Relaxed surfaces of Er3Tl (Pnma)

Miller indices refer to the conventional cell with roughly a = 7.5 Å, b = 9.6 Å, c = 6.5 Å. A slab's termination, or an adsorbate's site, needn't be the most stable one. Unless it was free, the lattice is the bulk crystal's, which may come from another functional.

A (100) slab (24 Er and 8 Tl atoms, net moment 7.3 μB), relaxed in r2SCAN:
32
Lattice="6.4131 0 0 0 9.5978 0 0 0 31.3134" pbc="T T F"
Er 2.236 7.198 8.324
Tl 5.661 7.198 8.593
Er 0.848 0.553 9.725
Er 0.848 4.246 9.725
Tl 3.337 2.399 9.775
Er 4.09 5.356 10.462
Er 4.09 9.041 10.462
Er 0.725 7.198 11.526
Er 5.291 2.399 12.165
Tl 3.54 7.198 12.774
Er 2.162 0.575 13.061
Er 2.162 4.224 13.061
Er 5.322 5.251 14.218
Er 5.322 9.146 14.218
Tl 0.417 2.399 14.846
Er 2.554 7.198 15.607
Er 3.859 2.399 15.706
Tl 5.996 7.198 16.468
Er 1.091 0.452 17.095
Er 1.091 4.347 17.095
Er 4.251 5.374 18.253
Er 4.251 9.023 18.253
Tl 2.873 2.399 18.539
Er 1.122 7.198 19.148
Er 5.688 2.399 19.787
Er 2.323 0.557 20.852
Er 2.323 4.242 20.852
Tl 3.076 7.198 21.538
Er 5.565 5.352 21.588
Er 5.565 9.045 21.588
Tl 0.752 2.399 22.721
Er 4.178 2.399 22.989

A (110) slab (24 Er and 8 Tl atoms, net moment 13.8 μB), relaxed in r2SCAN with the first 16 atoms held:
32
Lattice="6.4131 0 0 0 12.3736 0 0 0 25.8097" pbc="T T F"
Tl 2.794 1.257 10.711
Er 1.024 11.129 10.669
Er 2.469 7.866 11.23
Er 2.183 4.188 11.282
Er 5.389 5.617 11.499
Er 5.676 1.94 11.551
Tl 6 8.549 12.07
Er 4.23 11.051 12.112
Er 2.183 1.219 13.698
Tl 0.413 3.721 13.74
Er 1.024 6.653 14.311
Er 0.737 10.33 14.258
Er 4.23 8.082 14.528
Er 3.944 4.405 14.58
Er 5.389 1.142 15.141
Tl 3.619 11.013 15.099
Tl 0.398 11.408 7.65
Er 2.174 8.914 7.932
Er 1.004 1.962 8.375
Er 0.683 5.582 8.483
Er 3.921 11.991 8.479
Er 4.277 3.327 8.65
Tl 3.704 6.257 8.811
Er 5.347 8.842 9.161
Er 1.066 3.428 16.649
Tl 2.709 6.013 16.998
Er 2.136 8.943 17.16
Er 2.492 0.28 17.331
Er 5.73 6.689 17.327
Er 5.409 10.308 17.434
Er 4.239 3.357 17.878
Tl 6.015 0.862 18.159
